Relaxed structures: Pm-3m TlBr(110) on Fm-3m RbBr(110)

3 cells of TlBr(110) on 2 of RbBr(110), with [1-11] along [001]; the film is strained by +0.2% and +0.2% in the plane and +0.0% along its normal. The learned potential PET-MAD placed the film on the substrate, for up to three pairs of terminations. DFT then relaxed up to 6 Å on each side of the interface, with the rest of the substrate held and the rest of the film rigid, and the same atoms of each slab alone.

The interface (37 Br, 16 Rb and 21 Tl atoms), relaxed in r2SCAN+rVV10:
74
Lattice="0 6.8565 0 -9.6966 0 0 0 0 50.4" pbc="T T F"
Rb -7.28 3.425 6.914
Rb -2.432 3.425 6.914
Br -7.259 6.854 6.899
Br -2.41 6.854 6.899
Rb -9.69 0.003 9.228
Rb -4.841 0.003 9.228
Br -4.853 3.432 9.221
Br -0.005 3.432 9.221
Br -7.272 0 11.691
Br -2.424 0 11.691
Rb -7.272 3.428 11.691
Rb -2.424 3.428 11.691
Rb -4.848 0 14.115
Rb 0 0 14.115
Br -4.848 3.428 14.115
Br 0 3.428 14.115
Br -7.272 0 16.539
Br -2.424 0 16.539
Rb -7.272 3.428 16.539
Rb -2.424 3.428 16.539
Rb -4.848 0 18.963
Rb 0 0 18.963
Br -4.848 3.428 18.963
Br 0 3.428 18.963
Rb -2.431 3.412 21.257
Br -2.423 6.837 21.302
Br -7.256 6.85 21.511
Rb -7.267 3.422 21.553
Br -0.261 2.785 23.7
Br -4.587 4.017 23.719
Rb -4.657 0.57 23.795
Rb -0.164 6.234 23.778
Tl -2.371 3.381 26.211
Br -2.39 6.817 26.355
Br -8.816 4.69 26.741
Tl -8.807 1.427 26.815
Br -5.681 2.057 26.751
Tl -5.673 5.265 26.77
Tl -3.992 1.066 29.355
Br -0.778 2.276 29.401
Br -4.002 4.476 29.396
Tl -0.798 5.666 29.37
Br -7.252 6.807 29.527
Tl -7.233 3.382 29.648
Tl -8.851 1.085 32.287
Br -5.619 2.227 32.287
Tl -2.387 3.37 32.287
Br -8.851 4.513 32.287
Tl -5.619 5.655 32.287
Br -2.387 6.798 32.287
Tl -4.003 1.085 35.083
Br -0.77 2.227 35.083
Tl -7.235 3.37 35.083
Br -4.003 4.513 35.083
Tl -0.77 5.655 35.083
Br -7.235 6.798 35.083
Tl -8.851 1.085 37.878
Br -5.619 2.227 37.878
Tl -2.387 3.37 37.878
Br -8.851 4.513 37.878
Tl -5.619 5.655 37.878
Br -2.387 6.798 37.878
Tl -4.006 1.085 40.74
Br -0.778 2.234 40.75
Tl -7.238 3.37 40.74
Br -4.01 4.519 40.75
Tl -0.774 5.656 40.74
Br -7.242 6.805 40.75
Tl -8.858 1.082 43.501
Br -5.629 2.233 43.49
Tl -2.394 3.367 43.501
Br -8.862 4.518 43.49
Tl -5.626 5.653 43.501
Br -2.397 6.803 43.49

The strained slab of Pm-3m TlBr(110) alone (21 Br and 21 Tl atoms), relaxed in r2SCAN+rVV10:
42
Lattice="0 6.8565 0 -9.6966 0 0 0 0 30.24" pbc="T T F"
Tl -8.861 1.075 6.818
Br -5.62 2.239 6.755
Tl -2.402 3.351 6.817
Br -8.852 4.522 6.756
Tl -5.628 5.652 6.816
Br -2.389 6.812 6.753
Tl -4.01 1.084 9.46
Br -0.775 2.232 9.452
Tl -7.243 3.372 9.455
Br -4.007 4.517 9.451
Tl -0.779 5.655 9.45
Br -7.238 6.803 9.452
Tl -8.851 1.085 12.324
Br -5.619 2.227 12.324
Tl -2.387 3.37 12.324
Br -8.851 4.513 12.324
Tl -5.619 5.655 12.324
Br -2.387 6.798 12.324
Tl -4.003 1.085 15.119
Br -0.77 2.227 15.119
Tl -7.235 3.37 15.119
Br -4.003 4.513 15.119
Tl -0.77 5.655 15.119
Br -7.235 6.798 15.119
Tl -8.851 1.085 17.915
Br -5.619 2.227 17.915
Tl -2.387 3.37 17.915
Br -8.851 4.513 17.915
Tl -5.619 5.655 17.915
Br -2.387 6.798 17.915
Tl -4.006 1.085 20.777
Br -0.778 2.234 20.787
Tl -7.238 3.37 20.777
Br -4.01 4.519 20.787
Tl -0.774 5.656 20.777
Br -7.242 6.805 20.787
Tl -8.858 1.082 23.538
Br -5.629 2.233 23.527
Tl -2.394 3.367 23.538
Br -8.862 4.518 23.527
Tl -5.626 5.653 23.538
Br -2.397 6.803 23.527
